Tetragonal TiPtCu from first principles

This crystal was modelled from TiPtAu (P4/nmm; itself a constructed crystal) by replacing Au by Cu.

We optimised the atoms and lattice with plane-wave r2SCAN, keeping the symmetry. For comparison we relaxed it with the hybrid HSE06.

Computing times, on virtual CPUs of a shared AMD EPYC server
Method | k-points | One run
r2SCAN | 11×11×4 | 44 s on 1 CPU
r2SCAN+SOC | 11×11×4 | 80 s on 1 CPU
HISS | 9×9×3 | 79 s on 2 CPUs
HSE06 | 9×9×3 | 78 s on 2 CPUs
One run is the wall time to compute the 6-atom cell from scratch, at fixed geometry with those k-points, plus any analysis of its bands, orbitals and charges, which differs between methods.

The plasma energy is the unscreened one, from the bands' slopes on the Fermi surface, which was sampled on a fine grid of its own, and not on the k-mesh. It is not the plasmon's energy, which is shifted by transitions between bands. Among metals that have been measured, Drude fits to optical data mostly come within 10% of such values for simple and noble metals. They are up to about 40% lower for transition metals and their compounds, and lower still for strongly correlated ones. The mean over directions is a root mean square. Spin-orbit coupling can matter with Pt: in tests on metals with 5d elements, it lowered the plasma energy by 5% typically and 17% at most. The product ρλ of resistivity and mean free path follows from the Fermi surface alone, which was sampled on a fine grid of its own, and not on the k-mesh. It assumes one mean free path λ for all electrons, and gives neither ρ nor λ by itself. The smaller it is, the less resistivity a thin film's or wire's surfaces add. As a guide to real films it is rough: among metals that have been measured, fits to resistivity against thickness match it for some, and are larger for most, at times tenfold. The mean over directions is a harmonic one, and can be far from the value in any one direction: here the values in the basal plane and along c differ by a factor of up to 1.8. Spin-orbit coupling can matter with Pt: in tests on W and Pt, it raised ρλ by 10 to 25%. HSE06 tends to make a metal's bands too wide and its moments too large, so a GGA is often nearer to measurement.

The crystal is tetragonal (P4/nmm). Its primitive cell in POSCAR format:
TiPtCu
1.0
3.2805 0 0
0 3.2805 0
0 0 8.1093
Ti Pt Cu
2 2 2
Direct
0.5 0 0.2502
0 0.5 0.7498
0.5 0 0.8936
0 0.5 0.1064
0.5 0 0.5687
0 0.5 0.4313

Formation energy (eV/atom): r2SCAN gives −0.631, HSE06 gives −0.673
Volume per atom (Å³): r2SCAN gives 14.54, HSE06 gives 14.59
Drude plasma energy (mean over directions), in eV: r2SCAN gives 4.11
Resistivity times mean free path, ρλ (mean over directions), in 10⁻¹⁶ Ω m²: r2SCAN gives 15.4

It has no band gap in r2SCAN. It has none in HISS or HSE06 either.

At 0 K, PBEsol in a DFT program finds an imaginary vibration in a supercell of 192 atoms, which may only come from too few k-points, though HSE06 finds no imaginary vibration at the zone centre.